Relaxed structures from a DFT study of interstitial C in YAl3N4 (Cm)

They can include metastable forms and reference structures, such as a clean host or a free molecule. Learned potentials proposed many of the starting structures, and made any amorphous part.

A periodic cell (Al54CN72Y18, charge +3, atomic moments summing to 0.5 μB), relaxed in r2SCAN:
145
Lattice="-6.4205 -3.2708 -10.0826 -5.9223 -11.4476 0.0128 -11.8446 6.5415 0.0256" pbc="T T T"
Y -12.166 -11.528 -10.045
Y -18.233 -9.749 -10.037
Y -18.257 -3.405 -10.001
Y -18.24 -0.114 -10.041
Y -18.214 -6.423 -9.925
C -20.637 -5.381 -9.219
N -12.365 -13.229 -8.751
N -12.24 -9.842 -8.756
N -12.202 -6.573 -8.752
N -19.468 -4.888 -8.835
N -18.116 -8.084 -8.674
N -12.222 -3.31 -8.741
N -18.091 -1.778 -8.673
N -12.225 0.028 -8.745
N -18.143 1.53 -8.704
N -15.476 -9.808 -8.633
N -9.515 -8.27 -8.64
N -15.41 -6.574 -8.639
N -21.794 -5.094 -8.581
N -9.54 -4.943 -8.649
N -15.378 -3.232 -8.597
N -9.597 -1.653 -8.643
N -15.456 0.001 -8.582
N -21.428 -8.22 -8.454
Al -10.567 -9.83 -7.966
Al -16.376 -8.186 -7.959
Al -10.485 -6.585 -8.033
Al -10.506 -3.311 -8.03
Al -10.501 0.005 -8.021
Al -10.739 -13.267 -7.912
Al -16.025 -4.9 -7.948
Al -16.373 -1.64 -7.945
Al -16.46 1.589 -7.937
Al -13.713 -9.849 -7.646
Al -13.648 -6.603 -7.619
Al -7.793 -4.954 -7.632
Al -13.645 -3.238 -7.6
Al -19.614 -1.688 -7.602
Al -7.87 -1.681 -7.633
Al -13.693 0.028 -7.626
Al -19.601 -8.16 -7.548
Al -18.951 -4.878 -7.083
N -13.601 -11.476 -6.652
N -7.647 -6.596 -6.66
N -13.564 -8.217 -6.647
N -13.737 -4.93 -6.59
N -7.717 -3.33 -6.625
N -13.577 -1.609 -6.612
N -13.523 1.65 -6.62
N -19.363 -6.585 -6.475
N -19.4 -3.202 -6.459
N -17.084 -4.876 -6.258
N -11.077 -6.561 -6.169
N -11.143 -3.296 -6.171
N -11.035 0.021 -6.169
N -11.089 -9.832 -6.12
N -16.878 -8.19 -6.091
N -5.246 -1.679 -6.099
N -16.883 -1.586 -6.05
N -17.009 1.64 -6.083
Al -11.971 -4.954 -5.684
Al -11.909 -1.584 -5.715
Al -11.997 -11.46 -5.602
Al -11.952 -8.19 -5.623
Al -6.041 -6.517 -5.624
Al -6.104 -3.3 -5.576
Al -11.895 1.657 -5.628
Al -17.804 -6.665 -5.454
Al -17.844 -3.096 -5.477
Y -9.194 -13.053 -5.081
Y -9.171 -9.773 -5.013
Y -14.968 -8.082 -4.978
Y -9.137 -6.517 -5.041
Y -9.223 -3.22 -5.043
Y -9.135 0.078 -5.029
Y -15.054 1.683 -5.049
Y -15.144 -4.695 -4.872
Y -14.978 -1.604 -4.928
N -8.969 -11.439 -3.724
N -8.947 -8.139 -3.662
N -14.899 -6.36 -3.67
N -8.987 -4.857 -3.718
N -8.948 -1.577 -3.709
N -12.097 -1.527 -3.669
N -14.844 0.05 -3.667
N -8.949 1.717 -3.67
N -14.881 3.321 -3.696
N -12.25 -8.114 -3.567
N -6.357 -6.474 -3.635
N -12.14 -4.925 -3.65
N -18.08 -3.286 -3.556
N -6.316 -3.246 -3.564
N -6.302 0.038 -3.575
N -12.152 1.733 -3.614
N -18.082 -6.512 -3.503
Al -12.771 -3.228 -3.273
N -14.612 -3.065 -3.223
Al -7.301 -4.846 -2.976
Al -7.257 -1.596 -2.968
Al -13.048 0.162 -3.038
Al -7.245 -8.109 -2.907
Al -13.181 -6.463 -2.91
Al -19.13 -4.916 -2.941
Al -7.248 1.678 -2.934
Al -13.183 3.312 -2.937
Al -4.648 -6.417 -2.71
Al -10.46 -8.143 -2.578
Al -10.399 -4.909 -2.562
Al -4.54 -3.234 -2.616
Al -10.373 -1.538 -2.566
Al -4.522 0.024 -2.593
Al -10.414 1.717 -2.557
Al -16.353 -6.483 -2.496
Al -16.464 -3.261 -2.498
N -16.408 -1.528 -1.814
N -10.326 -9.776 -1.618
N -10.334 -6.524 -1.585
N -4.42 -4.879 -1.646
N -10.466 -3.224 -1.624
Al -14.586 -1.619 -1.643
N -4.437 -1.619 -1.62
N -10.353 0.078 -1.563
N -10.298 3.346 -1.556
N -16.271 -4.833 -1.504
N -13.654 0.008 -1.246
N -7.88 -4.872 -1.11
N -7.896 -1.606 -1.099
N -1.973 -0.008 -1.14
N -7.813 1.698 -1.062
N -13.741 3.257 -1.076
N -7.755 -8.159 -1.044
N -13.767 -6.391 -1.026
Al -8.709 -9.789 -0.581
Al -8.703 -6.548 -0.559
Al -8.747 -3.25 -0.601
Al -2.832 -1.661 -0.599
Al -8.713 0.066 -0.568
Al -14.632 1.59 -0.633
Al -8.697 3.333 -0.521
Al -14.754 -4.837 -0.345
N -14.146 -2.943 -0.319
Y -5.934 -4.94 -0.034
Y -5.95 -1.659 -0.021
Y -0.105 -0.125 -0.019
Y -5.872 1.636 0.012

A periodic cell (Al54CN72Y18, charge +4), relaxed in r2SCAN:
145
Lattice="-6.4205 -3.2708 -10.0826 -5.9223 -11.4476 0.0128 -11.8446 6.5415 0.0256" pbc="T T T"
Y -12.283 -11.446 -10.051
Y -12.382 -14.538 -9.963
Y -12.3 -8.211 -10.046
Y -18.17 0.094 -10.044
N -12.186 -6.539 -8.753
N -12.201 -3.274 -8.781
N -15.539 -9.747 -8.686
N -21.279 -8.193 -8.667
N -18.132 -8.115 -8.75
N -9.452 -8.083 -8.675
N -18.088 -4.851 -8.732
N -21.228 -4.798 -8.679
N -18.087 -1.552 -8.711
N -12.178 -0.004 -8.745
N -18.123 1.799 -8.709
N -12.144 -9.884 -8.625
N -15.459 -6.518 -8.598
N -9.488 -4.897 -8.572
N -15.445 -3.231 -8.616
N -9.496 -1.657 -8.639
N -15.465 0.064 -8.612
Al -21.923 -6.496 -8.387
N -11.926 -12.865 -8.3
Al -10.285 -9.657 -8.081
Al -16.457 -8.104 -7.996
Al -10.486 -6.514 -7.991
Al -16.399 -4.864 -7.989
Al -10.523 -3.288 -8.012
Al -16.387 -1.593 -7.969
Al -10.489 0.037 -7.978
Al -16.397 1.7 -7.968
Al -13.877 -9.687 -7.741
Al -19.535 -8.175 -7.591
Al -13.695 -6.505 -7.65
Al -7.752 -4.868 -7.593
Al -19.491 -4.83 -7.571
Al -13.675 -3.249 -7.642
Al -19.539 -1.553 -7.591
Al -7.869 -1.647 -7.586
Al -13.675 0.016 -7.646
Al -11.957 -11.278 -6.995
N -13.775 -11.358 -6.871
N -13.591 -8.159 -6.685
N -13.588 -4.892 -6.656
N -13.564 -1.608 -6.663
N -13.544 1.643 -6.652
N -19.583 -6.507 -6.619
N -7.593 -6.472 -6.616
N -19.494 -3.192 -6.6
N -7.669 -3.22 -6.573
N -10.984 -9.813 -6.292
N -11.121 -3.272 -6.178
N -17.024 -8.141 -6.139
N -11.056 -6.554 -6.14
N -17.039 -4.88 -6.128
N -16.959 -1.587 -6.099
N -11.016 0.014 -6.115
N -16.974 1.753 -6.071
Al -11.951 -8.206 -5.702
Al -17.899 -6.52 -5.59
Al -5.996 -6.519 -5.579
Al -11.983 -4.923 -5.635
Al -17.858 -3.217 -5.586
Al -11.956 -1.614 -5.637
Al -11.929 1.642 -5.615
N -5.641 -1.249 -5.45
Al -6.197 -3.392 -5.418
Y -15.094 -8.158 -5.057
Y -3.339 -1.628 -5.057
Y -9.166 -9.857 -5.023
Y -9.127 -6.577 -5.027
Y -15.096 -4.91 -5.046
Y -9.274 -3.336 -5.028
Y -15.023 -1.645 -5.016
Y -9.074 -0.018 -5.04
Y -15.001 1.645 -5.009
C -6.054 -0.618 -4.452
N -8.788 -11.521 -3.729
N -8.939 -8.226 -3.686
N -14.884 -6.541 -3.684
N -8.968 -4.944 -3.672
N -14.91 -3.302 -3.675
N -9.051 -1.692 -3.705
N -14.902 0.004 -3.676
N -9.003 1.643 -3.724
N -14.889 3.327 -3.686
N -12.207 -8.229 -3.594
N -18.073 -6.558 -3.561
N -6.295 -6.542 -3.555
N -12.215 -4.919 -3.595
N -12.252 -1.645 -3.592
N -12.241 1.648 -3.598
N -18.088 -3.252 -3.539
N -6.342 -3.318 -3.462
N -6.548 -0.071 -3.48
Al -13.171 -6.54 -2.972
Al -18.918 -4.92 -2.985
Al -13.192 -3.292 -2.977
Al -13.176 0.01 -2.966
Al -7.236 -8.191 -2.946
Al -7.294 -4.977 -2.891
Al -7.389 1.792 -2.896
Al -13.155 3.292 -2.946
Al -7.514 -1.923 -2.796
Al -10.436 -8.206 -2.595
Al -16.355 -6.565 -2.558
Al -10.475 -4.932 -2.581
Al -16.364 -3.266 -2.554
Al -10.524 -1.65 -2.577
Al -16.377 0.021 -2.572
Al -10.484 1.626 -2.598
Al -4.479 -3.272 -2.531
Al -3.71 -0.026 -2.15
N -10.229 -9.811 -1.567
N -10.337 -6.58 -1.62
N -4.387 -4.899 -1.579
N -10.354 -3.303 -1.589
N -16.262 -1.615 -1.564
N -10.345 -0.008 -1.614
N -10.317 3.25 -1.606
N -16.351 -4.918 -1.505
N -4.283 -1.67 -1.523
N -13.741 -6.554 -1.106
N -13.798 -3.278 -1.108
N -13.717 0.025 -1.111
N -1.973 0.011 -1.107
N -7.845 1.642 -1.073
N -13.669 3.26 -1.065
N -7.769 -8.141 -1.04
N -7.821 -4.911 -1.034
N -7.898 -1.675 -1.012
Al -14.589 -1.583 -0.676
Al -8.746 -6.522 -0.582
Al -14.633 -4.945 -0.638
Al -14.584 1.655 -0.583
Al -8.721 3.283 -0.559
Al -8.7 -9.693 -0.478
Al -8.773 -3.307 -0.492
Al -8.753 0.005 -0.55
Al -2.724 -1.744 -0.436
Y -11.815 -6.518 0.021
Y -11.875 -3.21 -0.003
Y -5.91 -1.639 -0.037
Y -11.815 0.074 0.025
Y -5.89 1.64 -0.033

A periodic cell (Al27CN36Y9, charge +4), relaxed in r2SCAN:
73
Lattice="0 -9.8123 0 9.1326 0 5.0285 -8.6343 -4.9061 5.0669" pbc="T T T"
Y 0.082 -9.686 0.129
Y 0.082 -3.381 0.141
N 0.181 -1.624 1.272
N 0.291 -7.741 1.37
N 0.292 -5.331 1.38
C 0.942 -6.537 1.469
N 2.312 -6.539 1.526
Al 1.872 -1.63 2.08
Al 2.095 -8.316 2.28
Al 2.096 -4.765 2.285
Al -1.327 -1.631 2.388
Al -1.389 -8.091 2.482
Al -1.387 -4.99 2.483
N -1.148 -9.763 3.306
N -1.147 -3.313 3.301
N 4.626 -8.21 3.421
N 4.619 -4.879 3.418
N 4.792 -1.638 3.429
N -1.218 -6.541 3.502
N -4.668 -9.816 3.95
N -4.668 -3.272 3.949
N 1.293 -1.636 3.923
N 1.307 -8.192 3.984
N -4.619 -6.546 4.007
N 1.304 -4.893 3.989
Al -5.545 -11.45 4.228
Al 0.421 -9.816 4.433
Al 0.421 -3.269 4.433
Al 6.231 -8.299 4.503
Al -5.534 -8.171 4.461
Al 0.408 -6.543 4.536
Al -5.531 -4.92 4.46
Al 6.226 -4.79 4.502
Al 6.395 -1.637 4.486
Y -2.703 -9.771 4.958
Y -2.702 -3.327 4.953
Y 3.242 -1.64 5.01
Y 3.202 -8.151 5.127
Y -2.7 -6.546 5.144
Y 3.201 -4.943 5.13
N -2.565 -11.457 6.223
N 3.366 -9.833 6.39
N -2.536 -8.238 6.424
N -2.534 -4.857 6.421
N 3.366 -3.26 6.389
N 0.111 -9.823 6.476
N 6.042 -8.164 6.489
N -5.817 -8.146 6.524
N 0.099 -6.547 6.53
N 3.334 -6.549 6.494
N -5.812 -4.934 6.522
N 6.042 -4.925 6.489
N 0.113 -3.269 6.474
N 6.043 -1.637 6.494
Al -0.847 -11.454 6.864
Al 5.068 -9.829 7.105
Al 5.068 -3.258 7.104
Al -0.832 -8.196 7.164
Al 5.046 -6.545 7.175
Al -0.831 -4.896 7.161
Al 1.863 -9.792 7.449
Al -4.012 -8.154 7.507
Al -4.008 -4.932 7.507
Al 1.862 -3.299 7.45
Al 1.815 -6.547 7.558
Al -3.427 -11.451 7.819
N 1.928 -11.454 8.418
N 1.934 -8.206 8.53
N 1.938 -4.89 8.526
N -1.787 -11.449 8.821
N -1.337 -14.68 9.066
N -1.336 -8.222 9.07
Y 0.16 -11.424 9.584

A periodic cell (Al27CN36Y9, charge +4), relaxed in r2SCAN:
73
Lattice="0 -9.8123 0 9.1326 0 5.0285 -8.6343 -4.9061 5.0669" pbc="T T T"
Y 0.073 -6.679 0.118
Y 0.074 -3.153 0.136
N 0.11 -4.92 1.272
N 0.049 -8.605 1.51
N 0.056 -1.221 1.528
C -0.246 -9.816 2.084
Al 1.819 -4.91 2.078
Al 2.075 -8.218 2.181
Al 2.075 -1.593 2.186
Al -1.593 -8.007 2.403
Al -1.378 -4.91 2.416
Al -1.595 -1.805 2.407
N -1.084 -9.811 3.169
N 4.68 -8.15 3.355
N -1.202 -6.539 3.394
N 4.754 -4.905 3.425
N -1.199 -3.277 3.389
N 4.68 -1.659 3.355
N 1.251 -4.905 3.915
N -4.57 -9.805 4.015
N 1.342 -8.189 3.967
N -4.652 -6.541 3.962
N -4.648 -3.26 3.962
N 1.347 -1.618 3.974
Al 6.29 -8.145 4.372
Al 6.287 -1.657 4.373
Al -5.516 -11.441 4.474
Al -5.519 -8.173 4.476
Al 0.419 -6.547 4.462
Al -5.508 -4.9 4.471
Al 6.371 -4.901 4.477
Al 0.421 -3.26 4.462
Al 0.633 -9.81 4.651
Y -2.719 -13.06 5.033
Y -2.548 -9.81 5.003
Y -2.724 -6.561 5.034
Y 3.198 -4.901 4.988
Y 3.298 -11.44 5.08
Y 3.294 -8.172 5.075
N -2.58 -4.905 6.317
N -2.554 -11.401 6.376
N 3.287 -9.803 6.442
N -2.552 -8.219 6.379
N 3.332 -6.516 6.362
N 3.331 -3.286 6.363
N -5.899 -11.462 6.503
N 0.087 -9.808 6.506
N -5.904 -8.161 6.506
N 5.938 -8.162 6.46
N 0.096 -6.538 6.49
N -5.77 -4.905 6.525
N 6.014 -4.902 6.503
N 0.093 -3.264 6.485
N 5.937 -1.639 6.461
Al -0.888 -4.9 7.007
Al 4.995 -6.483 7.13
Al 4.994 -3.321 7.132
Al -0.85 -11.456 7.159
Al 4.982 -9.804 7.156
Al -0.848 -8.158 7.162
Al -4.037 -11.405 7.48
Al -4.037 -8.218 7.481
Al 1.872 -6.557 7.452
Al -3.992 -4.904 7.485
Al 1.868 -3.245 7.452
Al 1.822 -9.807 7.557
N 2.05 -4.897 8.417
N 1.948 -11.455 8.531
N 1.943 -8.157 8.537
N -1.534 -4.898 8.897
N -1.338 -11.469 9.05
N -1.336 -8.14 9.056
Y 0.419 -4.936 9.714

A periodic cell (Al27CN36Y9, atomic moments summing to 1.2 μB), relaxed in r2SCAN:
73
Lattice="0 -9.8123 0 9.1326 0 5.0285 -8.6343 -4.9061 5.0669" pbc="T T T"
N 0.178 -8.184 1.289
N 0.193 -4.955 1.282
N 0.181 -1.583 1.277
Al 1.913 -4.945 2.012
Al 1.881 -1.606 2.031
Al 1.876 -8.179 2.058
Al -1.334 -4.949 2.348
Al -1.299 -8.176 2.409
Al -1.329 -1.591 2.355
N -1.251 -3.273 3.212
N -1.184 -9.808 3.407
N 4.722 -8.177 3.432
N -1.174 -6.539 3.398
N 4.702 -4.891 3.441
N 4.681 -1.642 3.455
N 1.34 -4.941 3.837
N 1.302 -8.189 3.929
N 1.284 -1.657 3.886
N -4.54 -9.764 3.976
N -4.577 -6.547 3.952
N 7.157 -6.473 4.016
N -4.549 -3.252 3.996
Al 0.395 -3.325 4.102
Al 0.419 -9.823 4.426
Al 0.434 -6.537 4.416
Al -5.474 -8.162 4.476
Al 6.319 -8.164 4.456
Al -5.41 -4.917 4.547
Al 6.298 -4.863 4.498
Al 6.303 -1.624 4.469
Al -5.388 -11.399 4.562
Y 3.222 -8.168 5.03
Y -2.67 -6.588 5.013
Y 3.177 -11.458 5.066
Y -2.636 -9.812 5.061
Y -8.599 -8.173 5.06
Y 3.199 -4.866 5.052
Y -2.543 -3.296 5.052
N -0.199 -3.621 5.898
N -2.538 -11.454 6.415
N 3.386 -9.797 6.38
N -2.543 -8.181 6.422
N 3.381 -6.527 6.361
N -2.649 -4.971 6.373
N 3.487 -3.254 6.407
N -5.746 -11.46 6.53
N 0.128 -9.765 6.543
N -5.797 -8.171 6.491
N 6.052 -8.165 6.483
N 0.133 -6.549 6.527
N -5.788 -4.898 6.535
N 6.04 -4.91 6.484
N 6.052 -1.589 6.474
C 0.332 -12.86 6.993
Al 5.094 -9.789 7.12
Al 5.084 -6.532 7.106
Al -0.959 -5.031 7.111
Al 5.182 -3.252 7.146
Al -0.838 -8.152 7.163
Al -0.923 -11.254 7.272
Al -4.022 -11.448 7.527
Al 1.942 -9.788 7.526
Al -4.045 -8.17 7.512
Al 1.941 -6.522 7.513
Al -4.067 -4.914 7.524
Al 2.238 -13.029 7.732
N 2.043 -8.151 8.488
N 2.156 -4.925 8.54
N 2.185 -11.353 8.585
N -1.419 -8.152 9.032
N -1.457 -4.913 8.976
Y 0.536 -11.468 10.011
Y 0.521 -4.889 9.988

A periodic cell (Al27CN36Y9, atomic moments summing to 1.2 μB), relaxed in r2SCAN:
73
Lattice="0 -9.8123 0 9.1326 0 5.0285 -8.6343 -4.9061 5.0669" pbc="T T T"
N 0.142 -8.148 1.347
N 0.13 -4.881 1.323
N 0.261 -1.606 1.377
C -2.858 -11.123 1.894
Al 1.851 -8.144 2.087
Al 1.833 -4.887 2.067
Al 1.948 -1.603 2.116
Al -1.301 -8.133 2.493
Al -1.31 -4.875 2.477
Al -1.002 -11.361 2.691
N 4.629 -1.632 3.226
N 4.703 -8.162 3.405
N 4.713 -4.899 3.395
N -1.205 -6.499 3.458
N -1.101 -3.265 3.493
N -1.055 -9.692 3.558
N 1.293 -4.901 3.94
N -4.693 -3.265 3.924
N 1.336 -11.416 3.996
N -4.719 -9.728 4.041
N 1.351 -8.114 3.973
N -4.669 -6.508 3.994
Al 6.27 -1.697 4.129
Al 6.303 -8.175 4.43
Al 6.319 -4.903 4.415
Al -5.556 -11.422 4.477
Al -5.586 -8.124 4.535
Al 0.408 -6.519 4.475
Al -5.577 -4.886 4.504
Al 0.468 -3.269 4.536
Al 0.5 -9.749 4.563
Y -2.709 -9.827 4.977
Y 3.198 -4.966 4.992
Y -2.722 -3.249 4.96
Y 9.051 -9.815 5.072
Y 3.251 -8.171 5.056
Y -2.72 -6.538 5.055
Y 9.085 -3.217 5.051
Y 3.334 -1.659 5.06
N 5.684 -2.028 5.949
N -2.559 -8.218 6.348
N -2.57 -4.856 6.342
N -2.571 -11.448 6.351
N 3.356 -9.81 6.41
N 3.338 -6.541 6.42
N 3.215 -3.355 6.356
N -5.818 -14.658 6.509
N -5.828 -11.427 6.51
N 0.141 -9.815 6.53
N -5.837 -8.174 6.521
N 6.014 -8.101 6.534
N 0.087 -6.53 6.492
N 6.015 -4.917 6.518
N 0.087 -3.261 6.53
Al -0.875 -11.445 7.118
Al -0.841 -8.209 7.08
Al -0.875 -4.879 7.105
Al 4.905 -3.426 7.09
Al 5.046 -6.505 7.153
Al 4.974 -9.59 7.26
Al -4.081 -8.214 7.417
Al -4.072 -4.854 7.428
Al -4.048 -11.439 7.47
Al 1.868 -9.803 7.521
Al 1.839 -6.525 7.513
Al 1.806 -3.282 7.516
N 1.981 -11.445 8.482
N 1.952 -8.157 8.505
N 1.925 -4.905 8.53
N -1.412 -8.207 8.908
N -1.443 -11.455 8.988
N -1.48 -4.931 8.961
Y 0.482 -11.427 10.084

A periodic cell (Al27CN36Y9, charge +4), relaxed in HSE06:
73
Lattice="0 -9.8123 0 9.1326 0 5.0285 -8.6343 -4.9061 5.0669" pbc="T T T"
N 0.103 -4.964 1.299
N 0.161 -1.702 1.315
N 0.194 -8.24 1.356
N 2.781 -6.64 1.536
N 2.626 -3.383 1.54
Al 1.86 -8.282 2.127
Al 1.655 -5.204 2.213
Al 1.786 -1.567 2.15
Al -1.25 -8.18 2.484
Al -1.326 -4.907 2.471
Al -1.274 -1.685 2.471
N -1.304 -9.849 3.439
N -1.25 -6.548 3.441
N -1.19 -3.292 3.446
N 4.667 -8.234 3.461
N 4.765 -4.972 3.488
N 4.738 -1.659 3.524
N -4.592 -6.578 3.782
N -4.639 -13.057 3.958
N 1.246 -8.227 3.985
N 1.279 -4.969 4.009
N 1.332 -1.644 3.989
Al 6.346 -8.179 4.349
Al -5.517 -4.975 4.377
Al 0.345 -9.857 4.469
Al 0.34 -6.569 4.49
Al 6.36 -5.006 4.512
Al 0.41 -3.291 4.491
Al 6.391 -1.584 4.466
Al -5.693 -11.648 4.642
N -5.152 -9.467 4.626
Y -2.848 -9.839 5.024
Y 9.061 -6.634 5.025
Y 3.241 -4.897 5.047
Y -2.695 -3.317 5.048
Y 3.246 -11.309 5.138
Y 3.166 -8.196 5.056
Y -2.761 -6.6 5.051
Y -8.575 -4.936 5.053
C -5.545 -8.834 5.626
N -2.429 -8.273 6.337
N 3.353 -3.198 6.338
N -2.61 -11.445 6.351
N 6.169 -8.094 6.409
N 3.384 -6.605 6.436
N 0.042 -6.504 6.432
N -2.613 -4.957 6.392
N 6.114 -1.653 6.443
N 0.156 -9.898 6.452
N -5.811 -4.998 6.505
N 6.065 -4.837 6.462
N 0.078 -3.283 6.485
Al 5.447 -9.768 6.715
N 3.607 -9.602 6.796
Al -0.7 -8.211 7.048
Al 5.223 -6.427 7.024
Al -0.885 -11.472 7.079
Al -0.902 -4.903 7.104
Al 5.06 -3.233 7.108
Al 1.7 -6.426 7.36
Al -4.029 -11.491 7.544
Al 1.769 -9.888 7.514
Al -4.066 -4.965 7.509
Al 1.838 -3.265 7.451
Al -3.32 -8.22 7.908
Al 3.559 -8.057 8.133
N 1.725 -8.127 8.228
N 1.994 -4.892 8.411
N 1.975 -11.469 8.51
N -1.426 -11.473 8.939
N -1.529 -8.198 8.917
N -1.378 -4.899 8.997
Y 0.464 -8.224 10.048

A periodic cell (Al27CN36Y9, charge +3, net moment 1 μB), relaxed in HSE06:
73
Lattice="0 -9.8123 0 9.1326 0 5.0285 -8.6343 -4.9061 5.0669" pbc="T T T"
N 0.01 -8.328 1.306
N 2.394 -6.741 1.378
N 0.152 -4.991 1.352
N 0.222 -1.737 1.398
N 2.803 -0.078 1.564
Al 1.663 -8.381 2.129
Al 1.852 -4.968 2.122
Al 1.908 -1.734 2.14
Al -1.358 -8.205 2.503
Al -1.283 -4.971 2.489
Al -1.249 -1.634 2.483
Al 5.258 -6.516 2.923
Al -5.533 -11.463 3.345
N -1.303 -3.308 3.437
N -1.255 -9.852 3.485
N 4.857 -8.226 3.524
N -1.202 -6.574 3.479
N 4.712 -1.676 3.455
N 4.804 -4.856 3.633
N -4.599 -9.828 3.761
N 1.258 -8.226 3.959
N -4.612 -6.463 3.974
N 1.359 -4.935 3.982
N 1.31 -1.692 4.011
Al -5.467 -8.197 4.409
Al 0.398 -3.317 4.429
Al 6.381 -1.635 4.373
Al 0.374 -9.836 4.474
Al 6.439 -8.267 4.53
Al 0.417 -6.565 4.489
Al 6.471 -4.822 4.507
N -5.015 -12.762 4.66
Al -5.576 -4.891 4.654
Y 3.232 -8.081 4.958
Y 9.126 -0.156 5.028
Y -8.451 -11.545 5.116
Y 3.239 -11.435 5.09
Y -2.757 -9.929 5.095
Y -8.517 -8.242 5.089
Y -2.694 -6.565 5.084
Y -2.639 -12.992 5.191
Y 3.259 -4.717 5.168
C -5.074 -11.938 5.833
N -3.918 -11.45 6.243
N 3.407 -9.746 6.319
N 3.386 -6.437 6.338
N 0.136 -9.716 6.435
N -2.573 -8.266 6.4
N -2.561 -4.878 6.395
N 0.192 -3.372 6.437
N 6.175 -1.552 6.407
N -5.774 -8.29 6.52
N 6.082 -8.098 6.481
N 0.122 -6.546 6.504
N 6.15 -4.918 6.459
Al 5.483 -3.228 6.829
N 3.64 -3.037 6.839
Al 5.18 -9.686 7.01
Al -0.847 -8.161 7.115
Al 5.084 -6.495 7.127
Al -0.831 -4.948 7.114
Al -0.29 -11.428 7.186
Al 1.839 -9.62 7.34
Al -4.039 -8.234 7.526
Al 1.907 -6.513 7.482
Al 1.834 -3.376 7.494
Al -4.019 -4.922 7.557
N 1.69 -11.384 8.125
N 2.048 -8.13 8.446
N 2.03 -4.899 8.52
N -1.465 -11.437 8.806
N -1.309 -8.144 9.005
N -1.368 -4.935 8.962

A periodic cell (Al27CN36Y9, charge +2), relaxed in HSE06:
73
Lattice="0 -9.8123 0 9.1326 0 5.0285 -8.6343 -4.9061 5.0669" pbc="T T T"
Y 0.035 -6.559 0.027
Y 0.017 -3.181 0.119
Y 0.016 -0.13 0.117
N 0.158 -8.269 1.331
N 0.158 -4.854 1.333
N 0.273 -1.654 1.828
Al 2.887 -1.655 1.915
Al 1.892 -8.204 2.067
Al 1.892 -4.919 2.068
Al -1.372 -8.197 2.443
Al -1.374 -4.934 2.443
Al -1.505 -11.472 2.636
C 1.15 -1.654 2.827
N 4.52 -1.658 3.288
N -1.188 -6.566 3.401
N -1.346 -9.777 3.502
N 4.753 -8.169 3.472
N 4.754 -4.96 3.472
N -1.347 -3.355 3.501
N -4.683 -9.857 3.863
N 1.285 -8.233 3.95
N -4.683 -3.263 3.864
N -4.603 -6.561 3.971
N 1.285 -4.889 3.951
N 7.218 -3.257 4.001
N 7.219 -0.052 4
N 0.819 -11.469 4.149
Al -5.557 -11.467 4.409
Al -5.504 -8.226 4.388
Al 0.418 -6.561 4.443
Al -5.502 -4.897 4.388
Al 6.359 -8.178 4.505
Al 6.36 -4.944 4.505
Al 6.286 -1.655 4.475
Al 0.21 -9.689 4.613
Al 0.21 -3.433 4.613
Y 2.963 -11.469 4.953
Y -2.853 -13.126 5.095
Y -2.854 -9.811 5.095
Y 3.22 -8.185 5.05
Y -2.646 -6.561 5.058
Y 3.221 -4.94 5.051
N 3.316 -9.886 6.311
N 3.315 -3.241 6.311
N -2.56 -11.468 6.39
N -5.578 -8.324 6.39
N -2.458 -8.19 6.408
N 3.342 -6.564 6.421
N -2.456 -4.935 6.409
N -5.577 -4.8 6.388
N -5.813 -11.467 6.529
N 6.009 -8.197 6.485
N 0.142 -6.562 6.51
N 6.009 -4.929 6.484
N 6.043 -1.657 6.478
N 0.109 -9.811 6.569
N 0.108 -3.312 6.57
Al 5.032 -9.846 7.069
Al 5.064 -6.563 7.125
Al 5.031 -3.279 7.069
Al -0.862 -11.468 7.161
Al -0.795 -8.182 7.189
Al -0.794 -4.942 7.188
Al -3.865 -14.626 7.535
Al -4.017 -11.471 7.532
Al 1.871 -9.836 7.51
Al -3.868 -8.315 7.534
Al 1.855 -6.565 7.51
Al 1.872 -3.295 7.51
N 1.956 -11.472 8.475
N 1.936 -8.2 8.537
N 1.939 -4.931 8.537
N -1.383 -11.467 9.038

A periodic cell (Al27CN36Y9, charge +1, net moment 1 μB), relaxed in HSE06:
73
Lattice="0 -9.8123 0 9.1326 0 5.0285 -8.6343 -4.9061 5.0669" pbc="T T T"
N 0.084 -8.175 1.335
N 0.087 -1.642 1.333
N 0.144 -4.907 1.381
C 2.491 -9.824 1.895
Al 1.845 -4.909 2.128
Al 1.665 -7.957 2.249
Al 1.666 -1.865 2.251
Al -1.359 -8.179 2.498
Al -1.356 -4.909 2.478
Al -1.357 -1.639 2.496
N 4.73 -4.909 3.439
N -1.239 -9.816 3.469
N 4.845 -8.153 3.502
N -1.27 -6.537 3.481
N -1.268 -3.28 3.481
N 4.846 -1.663 3.499
N -4.624 -6.566 3.831
N -4.618 -3.236 3.82
N -4.641 -9.809 3.951
Al -5.498 -4.899 3.967
N 1.251 -4.905 3.997
N 1.185 -11.502 4.059
N 1.183 -8.12 4.059
Al -5.523 -11.455 4.408
Al -5.525 -8.168 4.412
Al 0.348 -9.812 4.52
Al 0.329 -6.512 4.541
Al 6.342 -4.906 4.467
Al 0.329 -3.298 4.543
Al 6.398 -8.074 4.59
Al 6.399 -1.736 4.587
Y 3.208 -8.203 4.961
Y -8.578 -4.907 5.04
Y 3.21 -4.907 5.026
Y 3.21 -1.608 4.959
Y -2.786 -13.104 5.068
Y -8.584 -11.419 5.067
Y -2.73 -9.815 5.072
Y -8.585 -8.209 5.066
Y -2.784 -6.523 5.07
N -5.798 -4.854 5.787
N 3.356 -9.813 6.34
N 3.372 -6.583 6.316
N 3.373 -3.229 6.312
N -2.572 -11.464 6.396
N -2.571 -8.166 6.395
N -2.395 -4.907 6.378
N 0.084 -9.813 6.526
N 6.056 -8.187 6.514
N 0.115 -6.57 6.526
N 6.027 -4.906 6.466
N 0.116 -3.242 6.524
N 6.057 -1.624 6.51
N -5.838 -11.448 6.584
N -5.837 -8.182 6.581
Al 5.093 -6.578 7.048
Al 5.096 -3.232 7.042
Al -0.866 -11.443 7.146
Al 5.056 -9.812 7.108
Al -0.866 -8.182 7.145
Al -0.693 -4.906 7.097
Al 1.866 -6.599 7.407
Al 1.866 -3.217 7.404
Al -4.018 -11.456 7.539
Al 1.873 -9.815 7.458
Al -4.016 -8.176 7.538
Al -3.227 -4.907 7.957
N 1.913 -4.907 8.291
N 1.997 -11.445 8.453
N 1.998 -8.186 8.453
N -1.368 -11.417 9.032
N -1.369 -8.207 9.03
N -1.476 -4.905 8.997
